Relaxed structures from a DFT study of Cl at the Σ5 (001) twist grain boundary in fcc Rh

They can include metastable forms and reference structures, such as a clean host or a free molecule. Learned potentials proposed many of the starting structures, and made any amorphous part.

A periodic cell (ClRh149), relaxed in r2SCAN with the first 20 atoms held:
150
Lattice="6.0093 6.0093 0 -6.0093 6.0093 0 -1.7949 2.9904 29.013" pbc="T T T"
Rh 1.199 3.612 0.053
Rh 1.199 9.621 0.053
Rh -1.803 6.61 1.849
Rh 4.206 6.611 1.849
Rh 0.623 1.818 2.097
Rh -0.586 4.186 2.097
Rh -4.228 5.393 2.096
Rh 1.781 5.392 2.096
Rh 0.623 7.827 2.097
Rh -3.02 9.035 2.098
Rh 2.989 9.035 2.098
Rh -0.586 10.195 2.097
Rh -1.814 4.178 28.816
Rh -4.18 5.386 28.814
Rh -3.021 7.82 28.818
Rh 2.988 7.82 28.818
Rh -5.389 9.029 28.817
Rh 0.62 9.029 28.817
Rh -1.814 10.187 28.816
Rh -4.18 11.394 28.814
Rh -1.201 2.388 3.911
Rh -2.398 4.817 3.915
Rh 3.612 4.821 3.915
Rh -0.011 6.011 3.915
Rh -3.591 7.203 3.91
Rh 2.418 7.205 3.909
Rh -1.204 8.398 3.912
Rh -0.009 12.018 3.915
Rh 1.205 3.606 3.952
Rh 1.204 9.613 3.952
Rh 0.606 1.79 5.824
Rh -0.602 4.205 5.824
Rh -4.198 5.41 5.827
Rh 1.812 5.413 5.828
Rh -1.796 6.606 5.824
Rh 4.214 6.607 5.823
Rh 0.603 7.801 5.823
Rh -2.994 9.008 5.819
Rh 3.018 9.009 5.823
Rh -0.605 10.215 5.823
Rh -1.186 2.399 7.719
Rh 1.204 3.602 7.725
Rh -2.403 4.797 7.72
Rh 0.007 6.005 7.721
Rh -3.592 7.211 7.718
Rh 2.417 7.214 7.72
Rh -1.199 8.409 7.725
Rh 1.202 9.598 7.728
Rh -2.401 10.819 7.723
Rh 0.019 12.01 7.728
Rh -0.59 4.215 9.64
Rh -4.203 5.405 9.616
Rh 1.806 5.4 9.62
Rh -1.794 6.592 9.622
Rh 4.209 6.59 9.611
Rh -5.386 7.809 9.623
Rh 0.618 7.806 9.621
Rh -2.99 9.004 9.612
Rh 3.008 9.011 9.624
Rh -0.589 10.212 9.614
Rh -1.203 2.38 11.449
Rh 1.236 3.627 11.508
Rh -2.408 4.819 11.511
Rh 0.015 5.993 11.543
Rh -3.588 7.189 11.533
Rh 2.405 7.176 11.524
Rh -1.193 8.405 11.495
Rh 1.219 9.619 11.533
Rh -2.4 10.813 11.526
Rh 0.025 11.998 11.515
Rh -5.395 7.795 13.322
Rh 0.598 7.818 13.346
Rh 2.996 8.977 13.345
Rh -1.771 6.638 13.371
Rh 4.246 6.601 13.356
Rh -2.981 8.998 13.355
Rh -0.601 10.192 13.352
Rh -4.194 5.417 13.605
Rh 1.884 5.426 13.574
Cl -0.689 3.733 13.825
Rh -1.2 8.423 15.414
Rh -1.277 2.272 15.537
Rh 0.046 4.944 15.581
Rh -2.438 6.014 15.671
Rh -4.786 7.186 15.666
Rh 1.238 7.234 15.659
Rh -3.628 9.623 15.657
Rh 2.359 9.653 15.66
Rh 0 10.84 15.66
Rh -2.441 11.967 15.675
Rh -1.811 4.209 17.478
Rh -4.219 5.413 17.527
Rh 1.776 5.405 17.512
Rh -0.612 6.633 17.485
Rh -2.999 7.829 17.491
Rh 3.003 7.814 17.505
Rh -5.425 9.015 17.472
Rh 0.583 9.013 17.492
Rh -1.805 10.199 17.49
Rh -0.611 12.624 17.501
Rh -1.204 2.411 19.395
Rh -0.017 4.806 19.391
Rh -2.399 6.015 19.392
Rh -4.818 7.222 19.397
Rh 1.191 7.215 19.399
Rh -1.207 8.417 19.403
Rh -3.615 9.612 19.392
Rh 2.401 9.609 19.395
Rh -0.015 10.811 19.402
Rh -2.403 12.022 19.399
Rh -1.813 4.206 21.293
Rh -4.21 5.412 21.29
Rh 1.798 5.409 21.294
Rh -0.602 6.608 21.3
Rh -3.01 7.808 21.291
Rh 3.001 7.805 21.293
Rh -5.415 9.021 21.294
Rh 0.6 9.015 21.294
Rh -1.813 10.215 21.293
Rh -0.6 12.621 21.299
Rh 0.003 4.805 23.194
Rh -2.406 6.002 23.194
Rh -4.811 7.216 23.193
Rh 1.199 7.216 23.193
Rh -7.22 8.411 23.19
Rh -1.211 8.41 23.19
Rh -3.608 9.613 23.192
Rh 2.401 9.613 23.191
Rh 0.005 10.815 23.192
Rh -2.404 12.01 23.193
Rh -1.794 4.204 25.089
Rh -4.209 5.413 25.089
Rh -0.602 6.608 25.087
Rh -3.004 7.801 25.089
Rh 3.006 7.801 25.089
Rh -5.417 9.008 25.09
Rh 0.593 9.009 25.089
Rh -1.794 10.213 25.089
Rh -4.209 11.422 25.09
Rh -0.603 12.616 25.087
Rh -0.002 4.816 27.001
Rh -2.389 6.009 26.999
Rh -4.819 7.201 27
Rh 1.191 7.201 27.001
Rh -7.205 8.394 27.002
Rh -1.196 8.394 27.002
Rh -3.603 9.609 26.963
Rh 2.406 9.61 26.962
Rh -0.002 10.825 27.002
Rh -2.389 12.018 26.999

A slab (ClRh150), relaxed in r2SCAN with the first 20 atoms held:
151
Lattice="6.0093 6.0093 0 -6.0093 6.0093 0 0 0 39.71" pbc="T T F"
Rh 0.605 3.029 19.661
Rh -1.831 4.188 19.656
Rh 4.178 4.187 19.656
Rh -4.195 5.39 19.652
Rh 1.814 5.39 19.652
Rh -3.036 7.826 19.664
Rh 2.973 7.825 19.664
Rh 0.605 9.038 19.661
Rh -0.605 6.606 19.913
Rh 5.404 6.606 19.913
Rh -3.582 3.59 21.702
Rh 2.427 3.589 21.702
Rh -1.147 4.804 21.945
Rh -2.357 7.175 21.948
Rh 3.652 7.175 21.948
Rh -1.147 10.813 21.945
Rh 0.012 2.368 21.956
Rh -4.791 6.016 21.954
Rh 1.218 6.016 21.954
Rh 0.012 8.377 21.956
Cl -3.015 7.809 4.867
Rh 1.143 1.187 6.465
Rh -1.236 2.412 6.493
Rh 2.38 3.653 6.463
Rh -0.01 4.806 6.492
Rh -2.4 5.959 6.463
Rh 3.605 6.032 6.49
Rh 1.215 7.2 6.492
Rh -1.164 8.425 6.464
Rh 2.384 9.591 6.49
Rh -0.01 10.816 6.491
Rh -0.591 0.612 8.299
Rh 0.584 3.006 8.316
Rh -1.825 4.227 8.3
Rh 4.199 4.214 8.318
Rh -4.221 5.398 8.318
Rh 1.803 5.386 8.3
Rh -0.605 6.606 8.316
Rh -3.015 7.811 8.315
Rh 2.994 7.811 8.325
Rh 0.57 9 8.299
Rh 1.194 1.2 10.216
Rh -1.208 2.394 10.221
Rh -3.608 3.608 10.219
Rh 2.395 3.601 10.214
Rh -0.011 4.806 10.212
Rh -2.415 6.013 10.216
Rh 3.587 6.006 10.221
Rh 1.188 7.217 10.22
Rh -1.214 8.411 10.216
Rh -0.011 10.816 10.214
Rh 0.591 3.003 12.125
Rh -1.809 4.206 12.124
Rh 4.196 4.204 12.126
Rh -4.216 5.41 12.126
Rh 1.788 5.408 12.124
Rh -0.613 6.61 12.13
Rh 5.399 6.606 12.129
Rh -3.015 7.81 12.127
Rh 2.995 7.81 12.119
Rh 0.589 9.016 12.124
Rh 1.193 1.206 14.026
Rh -1.217 2.401 14.024
Rh 2.391 3.604 14.024
Rh -0.005 4.807 14.02
Rh -2.412 6.002 14.027
Rh 3.594 6.001 14.024
Rh 1.191 7.218 14.024
Rh -1.219 8.413 14.027
Rh 2.394 9.615 14.021
Rh -0.005 10.816 14.019
Rh 0.582 3.001 15.922
Rh -1.805 4.206 15.923
Rh 4.204 4.207 15.922
Rh -4.219 5.415 15.923
Rh 1.791 5.416 15.924
Rh -0.611 6.61 15.922
Rh 5.397 6.61 15.922
Rh -3.013 7.804 15.925
Rh 2.996 7.804 15.922
Rh 0.583 9.011 15.923
Rh 1.179 1.197 17.841
Rh -1.208 2.392 17.84
Rh 2.392 3.603 17.8
Rh -0.014 4.819 17.837
Rh -2.399 6.013 17.839
Rh 3.611 6.013 17.839
Rh 1.179 7.206 17.842
Rh -1.208 8.401 17.84
Rh 2.391 9.613 17.8
Rh -0.015 10.829 17.837
Rh -0.57 0.582 23.809
Rh -1.785 2.991 23.771
Rh 0.644 4.186 23.772
Rh -2.977 5.38 23.771
Rh 3.033 5.38 23.771
Rh -0.57 6.591 23.81
Rh -4.171 7.808 23.774
Rh 1.838 7.808 23.774
Rh -1.784 9.001 23.771
Rh 0.644 10.196 23.772
Rh 0.032 2.394 25.685
Rh -3.574 3.589 25.686
Rh 2.436 3.589 25.686
Rh -1.173 4.783 25.685
Rh -4.769 5.99 25.685
Rh 1.241 5.99 25.685
Rh -2.379 7.196 25.685
Rh 3.63 7.196 25.685
Rh 0.032 8.404 25.685
Rh -1.173 10.792 25.685
Rh -0.57 0.584 27.584
Rh -1.772 2.982 27.581
Rh 0.632 4.195 27.581
Rh -2.968 5.391 27.581
Rh 3.041 5.391 27.581
Rh -0.569 6.593 27.584
Rh -4.181 7.795 27.581
Rh 1.828 7.795 27.581
Rh -1.772 8.991 27.581
Rh 0.632 10.205 27.581
Rh 0.031 2.387 29.493
Rh -3.574 3.588 29.489
Rh 2.435 3.588 29.489
Rh -1.171 4.79 29.493
Rh -4.775 5.992 29.493
Rh 1.234 5.992 29.493
Rh -2.373 7.194 29.493
Rh 3.636 7.194 29.493
Rh 0.031 8.396 29.493
Rh -1.171 10.799 29.493
Rh -0.57 0.584 31.399
Rh -1.771 2.989 31.397
Rh 0.632 4.188 31.396
Rh -2.975 5.391 31.397
Rh 3.035 5.391 31.397
Rh -0.57 6.593 31.399
Rh -4.174 7.795 31.397
Rh 1.835 7.795 31.397
Rh -1.771 8.998 31.397
Rh 0.632 10.197 31.396
Rh 0.031 2.387 33.218
Rh -3.575 3.588 33.219
Rh 2.435 3.589 33.219
Rh -1.171 4.79 33.218
Rh -4.777 5.992 33.219
Rh 1.232 5.992 33.218
Rh -2.372 7.194 33.218
Rh 3.637 7.194 33.219
Rh 0.031 8.396 33.218
Rh -1.171 10.8 33.218

A slab (ClRh150), relaxed in r2SCAN with the first 20 atoms held:
151
Lattice="6.0093 6.0093 0 -6.0093 6.0093 0 0 0 39.71" pbc="T T F"
Rh 0.605 3.029 19.661
Rh -1.831 4.188 19.656
Rh 4.178 4.187 19.656
Rh -4.195 5.39 19.652
Rh 1.814 5.39 19.652
Rh -3.036 7.826 19.664
Rh 2.973 7.825 19.664
Rh 0.605 9.038 19.661
Rh -0.605 6.606 19.913
Rh 5.404 6.606 19.913
Rh -3.582 3.59 21.702
Rh 2.427 3.589 21.702
Rh -1.147 4.804 21.945
Rh -2.357 7.175 21.948
Rh 3.652 7.175 21.948
Rh -1.147 10.813 21.945
Rh 0.012 2.368 21.956
Rh -4.791 6.016 21.954
Rh 1.218 6.016 21.954
Rh 0.012 8.377 21.956
Rh 1.193 1.203 6.489
Rh -1.21 2.405 6.489
Rh 2.396 3.607 6.489
Rh -0.008 4.809 6.489
Rh -2.411 6.011 6.489
Rh 3.598 6.011 6.489
Rh 1.193 7.212 6.489
Rh -1.21 8.414 6.489
Rh 2.396 9.616 6.489
Rh -0.008 10.818 6.489
Rh 0.593 3.005 8.311
Rh -1.811 4.208 8.31
Rh 4.198 4.208 8.31
Rh -4.215 5.409 8.311
Rh 1.795 5.409 8.311
Rh -0.609 6.611 8.311
Rh 5.4 6.611 8.311
Rh -3.013 7.813 8.311
Rh 2.997 7.813 8.311
Rh 0.593 9.015 8.311
Rh 1.193 1.201 10.218
Rh -1.209 2.405 10.218
Rh 2.395 3.607 10.216
Rh -0.009 4.808 10.218
Rh -2.411 6.011 10.218
Rh 3.598 6.012 10.218
Rh 1.193 7.211 10.218
Rh -1.209 8.414 10.218
Rh 2.395 9.616 10.216
Rh -0.009 10.818 10.218
Rh 0.592 3.005 12.126
Rh -1.811 4.207 12.126
Rh 4.199 4.207 12.126
Rh -4.215 5.41 12.126
Rh 1.794 5.41 12.126
Rh -0.609 6.611 12.13
Rh 5.4 6.611 12.13
Rh -3.013 7.812 12.126
Rh 2.996 7.812 12.126
Rh 0.592 9.015 12.126
Rh 1.193 1.208 14.024
Rh -1.216 2.404 14.025
Rh 2.395 3.606 14.021
Rh -0.003 4.808 14.025
Rh -2.413 6.003 14.025
Rh 3.597 6.003 14.025
Rh 1.193 7.218 14.024
Rh -1.216 8.413 14.025
Rh 2.395 9.616 14.021
Rh -0.003 10.818 14.025
Rh 0.583 3.002 15.923
Rh -1.804 4.208 15.922
Rh 4.205 4.208 15.922
Rh -4.218 5.417 15.924
Rh 1.792 5.417 15.924
Rh -0.611 6.611 15.922
Rh 5.399 6.611 15.922
Rh -3.012 7.805 15.924
Rh 2.998 7.805 15.924
Rh 0.583 9.011 15.923
Rh 1.179 1.198 17.841
Rh -1.208 2.391 17.84
Rh 2.393 3.604 17.8
Rh -0.014 4.82 17.837
Rh -2.399 6.014 17.839
Rh 3.61 6.013 17.839
Rh 1.18 7.208 17.841
Rh -1.208 8.4 17.84
Rh 2.393 9.613 17.8
Rh -0.014 10.829 17.837
Rh -0.571 0.582 23.81
Rh -1.786 2.993 23.771
Rh 0.643 4.188 23.772
Rh -2.977 5.38 23.77
Rh 3.033 5.381 23.77
Rh -0.571 6.591 23.809
Rh -4.172 7.81 23.772
Rh 1.837 7.809 23.776
Rh -1.784 9.002 23.772
Rh 0.643 10.196 23.772
Rh 0.031 2.398 25.683
Rh -3.576 3.591 25.686
Rh 2.436 3.589 25.683
Rh -1.174 4.784 25.691
Rh -4.771 5.992 25.683
Rh 1.241 5.99 25.685
Rh -2.381 7.195 25.683
Rh 3.63 7.199 25.685
Rh 0.03 8.403 25.685
Rh -1.174 10.793 25.69
Rh -0.57 0.586 27.584
Rh -1.773 2.986 27.583
Rh 0.632 4.196 27.581
Rh -2.971 5.394 27.581
Rh 3.043 5.392 27.581
Rh -0.572 6.591 27.586
Rh -4.183 7.797 27.579
Rh 1.826 7.797 27.587
Rh -1.775 8.991 27.58
Rh 0.627 10.207 27.581
Rh 0.032 2.388 29.494
Rh -3.585 3.593 29.486
Rh 2.432 3.588 29.489
Rh -1.173 4.792 29.497
Rh -4.776 5.997 29.494
Rh 1.239 5.991 29.49
Rh -2.379 7.197 29.494
Rh 3.637 7.203 29.49
Rh 0.025 8.391 29.489
Rh -1.173 10.801 29.497
Rh -0.58 0.583 31.392
Rh -1.753 2.979 31.407
Rh 0.626 4.197 31.39
Rh -2.974 5.386 31.39
Rh 3.02 5.372 31.408
Rh -0.593 6.607 31.409
Rh -4.177 7.797 31.393
Rh 1.832 7.797 31.382
Rh -1.767 9.003 31.39
Rh 0.641 10.221 31.407
Rh -0.019 2.402 33.244
Rh -3.568 3.567 33.216
Rh 2.446 3.639 33.246
Rh -1.173 4.793 33.217
Rh -4.792 5.946 33.244
Rh 1.221 6.017 33.216
Rh -2.327 7.183 33.244
Rh 3.611 7.187 33.216
Rh 0.052 8.408 33.216
Rh -1.173 10.802 33.215
Cl -4.177 7.8 34.842

A slab (ClRh149), relaxed in r2SCAN with the first 20 atoms held:
150
Lattice="6.0093 6.0093 0 -6.0093 6.0093 0 0 0 39.71" pbc="T T F"
Rh 0.605 3.029 19.661
Rh -1.831 4.188 19.656
Rh 4.178 4.187 19.656
Rh -4.195 5.39 19.652
Rh 1.814 5.39 19.652
Rh -3.036 7.826 19.664
Rh 2.973 7.825 19.664
Rh 0.605 9.038 19.661
Rh -0.605 6.606 19.913
Rh 5.404 6.606 19.913
Rh -3.582 3.59 21.702
Rh 2.427 3.589 21.702
Rh -1.147 4.804 21.945
Rh -2.357 7.175 21.948
Rh 3.652 7.175 21.948
Rh -1.147 10.813 21.945
Rh 0.012 2.368 21.956
Rh -4.791 6.016 21.954
Rh 1.218 6.016 21.954
Rh 0.012 8.377 21.956
Cl 1.872 5.442 4.955
Rh 1.173 1.202 6.516
Rh -1.206 2.392 6.52
Rh -3.601 3.632 6.521
Rh 2.397 3.592 6.485
Rh -2.454 6.022 6.516
Rh 3.645 6.018 6.488
Rh 1.173 7.236 6.478
Rh -1.209 8.407 6.516
Rh 0.012 10.814 6.52
Rh 0.573 3.035 8.304
Rh -1.777 4.225 8.295
Rh 4.196 4.204 8.337
Rh -4.211 5.418 8.342
Rh 1.763 5.404 8.322
Rh -0.609 6.579 8.296
Rh 5.377 6.611 8.325
Rh -3.027 7.842 8.313
Rh 2.996 7.822 8.331
Rh 0.6 8.982 8.313
Rh 1.208 1.208 10.232
Rh -1.21 2.414 10.217
Rh 2.386 3.612 10.216
Rh -0.011 4.81 10.212
Rh -2.4 6.003 10.226
Rh 3.595 6.016 10.226
Rh 1.19 7.203 10.217
Rh -1.214 8.418 10.218
Rh 2.386 9.614 10.219
Rh -0.014 10.834 10.222
Rh 0.591 3.008 12.13
Rh -1.811 4.21 12.127
Rh 4.198 4.199 12.122
Rh -4.218 5.421 12.117
Rh 1.793 5.41 12.131
Rh -0.607 6.617 12.133
Rh 5.39 6.614 12.126
Rh -3.01 7.813 12.129
Rh 2.993 7.814 12.129
Rh 0.599 9.021 12.118
Rh 1.19 1.211 14.027
Rh -1.22 2.405 14.018
Rh 2.397 3.606 14.026
Rh -0.003 4.809 14.028
Rh -2.413 6.006 14.027
Rh 3.596 6.003 14.027
Rh 1.193 7.221 14.026
Rh -1.215 8.414 14.023
Rh 2.392 9.62 14.022
Rh -0.004 10.82 14.024
Rh 0.581 3.002 15.922
Rh -1.806 4.21 15.922
Rh 4.207 4.208 15.923
Rh -4.219 5.419 15.923
Rh 1.792 5.417 15.924
Rh -0.61 6.613 15.922
Rh 5.398 6.611 15.923
Rh -3.012 7.805 15.93
Rh 2.998 7.807 15.928
Rh 0.584 9.014 15.925
Rh 1.179 1.199 17.84
Rh -1.207 2.392 17.841
Rh 2.393 3.606 17.801
Rh -0.014 4.819 17.837
Rh -2.399 6.014 17.841
Rh 3.609 6.014 17.838
Rh 1.179 7.207 17.842
Rh -1.207 8.402 17.84
Rh 2.394 9.614 17.801
Rh -0.014 10.829 17.839
Rh -0.571 0.583 23.809
Rh -1.785 2.992 23.771
Rh 0.643 4.187 23.771
Rh -2.977 5.38 23.77
Rh 3.032 5.38 23.77
Rh -0.571 6.592 23.809
Rh -4.172 7.809 23.774
Rh 1.837 7.809 23.774
Rh -1.786 9.001 23.771
Rh 0.643 10.196 23.771
Rh 0.03 2.395 25.684
Rh -3.575 3.589 25.685
Rh 2.434 3.589 25.685
Rh -1.175 4.783 25.684
Rh -4.77 5.99 25.684
Rh 1.239 5.99 25.684
Rh -2.381 7.196 25.685
Rh 3.628 7.196 25.685
Rh 0.03 8.404 25.684
Rh -1.174 10.793 25.684
Rh -0.572 0.585 27.583
Rh -1.774 2.982 27.58
Rh 0.63 4.196 27.58
Rh -2.971 5.392 27.58
Rh 3.039 5.392 27.58
Rh -0.572 6.594 27.583
Rh -4.184 7.796 27.58
Rh 1.826 7.796 27.58
Rh -1.774 8.992 27.58
Rh 0.63 10.205 27.58
Rh 0.028 2.388 29.491
Rh -3.577 3.589 29.487
Rh 2.432 3.589 29.487
Rh -1.174 4.791 29.491
Rh -4.778 5.993 29.492
Rh 1.231 5.993 29.492
Rh -2.376 7.195 29.492
Rh 3.633 7.195 29.492
Rh 0.028 8.397 29.491
Rh -1.174 10.8 29.491
Rh -0.573 0.585 31.397
Rh -1.775 2.99 31.395
Rh 0.629 4.189 31.395
Rh -2.978 5.392 31.395
Rh 3.031 5.392 31.395
Rh -0.573 6.594 31.397
Rh -4.178 7.796 31.395
Rh 1.832 7.796 31.395
Rh -1.775 8.999 31.395
Rh 0.629 10.198 31.395
Rh 0.028 2.388 33.216
Rh -3.578 3.59 33.217
Rh 2.431 3.59 33.217
Rh -1.174 4.791 33.216
Rh -4.78 5.993 33.216
Rh 1.229 5.993 33.216
Rh -2.376 7.196 33.216
Rh 3.634 7.196 33.217
Rh 0.028 8.397 33.216
Rh -1.174 10.801 33.216
